Relaxed structures from a DFT study of the aqueous cleavage of the Si-P bond of SiH2(OH)-PH2 (a cluster model of phosphorus-doped silicon) by water; 3 further explicit waters

They can include metastable forms and fragments. Learned potentials proposed many of the starting structures.

The reactants' complex (13 H, 5 O, 1 P and 1 Si atoms, singlet), relaxed in B3LYP-D4 in a continuum of water:
20
pbc="F F F"
O -1.639 0.609 -0.159
Si -1.738 -0.32 -1.526
P 0.214 -1.424 -1.854
O -1.144 -0.604 2.138
O 1.338 -1.484 1.461
O 2.461 0.98 1.084
O 0.431 2.442 -0.03
H -1.501 0.138 0.718
H -2.067 0.616 -2.626
H -2.805 -1.346 -1.401
H 0.895 -0.334 -2.459
H -0.195 -2.026 -3.075
H -1.72 -1.363 2.317
H -0.247 -0.991 1.955
H 1.181 -1.826 0.564
H 1.788 -0.613 1.311
H 1.752 1.535 0.67
H 3.191 0.986 0.448
H 0.157 3.181 0.533
H -0.352 1.844 -0.07

The products' complex (13 H, 5 O, 1 P and 1 Si atoms, singlet), relaxed in B3LYP-D4 in a continuum of water:
20
pbc="F F F"
O -1.118 -1.731 -0.44
Si -0.787 -2.017 1.143
P -0.513 2.11 -1.314
O 1.073 -1.231 -1.952
O 0.132 -0.826 1.828
O -0.936 1.619 2.031
O 2.335 -0.133 0.231
H 0.881 -0.547 -2.611
H 0.015 -3.25 1.313
H -2.104 -2.118 1.809
H -0.867 3.24 -2.095
H -1.08 1.15 -2.19
H 1.604 -0.773 -1.254
H 0.807 1.999 -1.819
H -0.291 0.069 1.957
H -0.915 1.886 1.088
H -1.877 1.616 2.267
H 2.379 0.835 0.191
H -0.35 -1.572 -1.054
H 1.612 -0.325 0.87

An intermediate (13 H, 5 O, 1 P and 1 Si atoms, singlet), relaxed in B3LYP-D4 in a continuum of water:
20
pbc="F F F"
O -0.126 0.835 1.701
Si 0.708 -0.398 2.227
P 0.76 -2.02 0.529
O 1.306 0.801 -2.214
O -2.204 0.493 0.088
O 1.036 2.511 -0.015
O -1.154 -0.565 -2.194
H 0.582 1.918 0.65
H 0.131 -1.2 3.334
H 2.164 -0.2 2.442
H -0.515 -2.465 0.148
H 1.467 -3.186 0.864
H 1.35 -1.558 -0.657
H 0.45 0.317 -2.236
H -1.449 0.616 0.734
H -2.832 -0.091 0.539
H 0.407 3.227 -0.189
H 1.213 1.423 -1.456
H -1.715 -0.257 -2.921
H -1.578 -0.202 -1.374

An intermediate (13 H, 5 O, 1 P and 1 Si atoms, singlet), relaxed in B3LYP-D4 in a continuum of water:
20
pbc="F F F"
O 1.424 -0.844 -0.961
Si 1.035 -0.227 0.592
P 2.38 -0.428 2.459
O -2.562 -0.764 -0.175
O -0.605 0.603 0.837
O -0.862 3.146 0.196
O -0.912 -1.863 -2.054
H 1.918 -0.224 -1.522
H 1.559 1.168 0.287
H 0.276 -1.499 0.911
H 2.702 -1.807 2.34
H 3.59 0.058 1.895
H -2.049 -1.222 -0.892
H -2.897 -1.473 0.396
H -1.423 0.077 0.532
H -0.706 1.571 0.571
H -1.663 3.319 -0.326
H -0.129 3.428 -0.376
H -0.035 -1.512 -1.763
H -1.044 -1.508 -2.947
